Relaxed point defects in AgAu2 (Immm)

Each is one defect in a periodic cell, named by the atoms that it adds and removes. Nearby atoms may have rearranged, and its site needn't be the most stable one. Unless it was free, the lattice is the bulk crystal's, which may come from another functional.

S in place of one Au atom (Ag16Au31S), relaxed in r2SCAN:
48
Lattice="-5.7707 8.3197 0 -5.7707 -8.3197 0 5.7707 0 8.716" pbc="T T T"
Ag -2.88 0.003 0.007
Ag -0.006 0.003 0.067
Au -4.33 -6.191 1.412
Au -7.218 -2.075 1.435
Au -4.338 -2.072 1.442
Au -1.455 -2.089 1.432
Au -7.218 2.082 1.436
Au -4.338 2.079 1.443
Au -1.456 2.095 1.431
Au -4.329 6.196 1.412
Au -5.772 -4.158 2.901
Au -2.879 -4.146 2.904
Au -8.656 0.002 2.904
Au -5.815 0.003 2.904
Au -2.918 0.003 2.883
Au -5.773 4.164 2.902
Au -2.878 4.152 2.904
S 0.262 0.004 3.238
Ag -1.442 -2.057 4.326
Ag -1.441 2.063 4.325
Ag -4.3 -6.188 4.369
Ag -1.434 -6.23 4.364
Ag -7.205 -2.084 4.364
Ag -4.322 -2.077 4.355
Ag -4.322 2.082 4.355
Ag -4.3 6.194 4.369
Au 0.002 -4.156 5.796
Au -2.877 -4.147 5.804
Au -5.769 0.002 5.796
Au -2.892 0.003 5.79
Au 2.913 0.003 5.835
Au -2.876 4.153 5.804
Au 0.002 4.161 5.796
Au 0.002 0.003 5.861
Au -1.429 -6.237 7.275
Au -4.339 -2.06 7.262
Au -1.449 -2.083 7.253
Au 1.454 -2.084 7.273
Au -4.339 2.066 7.262
Au -1.449 2.089 7.253
Au 1.453 2.09 7.273
Au -1.43 6.243 7.275
Ag -2.886 -4.152 8.695
Ag -0.004 -4.147 8.705
Ag -2.901 0.003 8.712
Ag -0.009 0.003 8.702
Ag -2.886 4.157 8.696
Ag -0.004 4.153 8.705
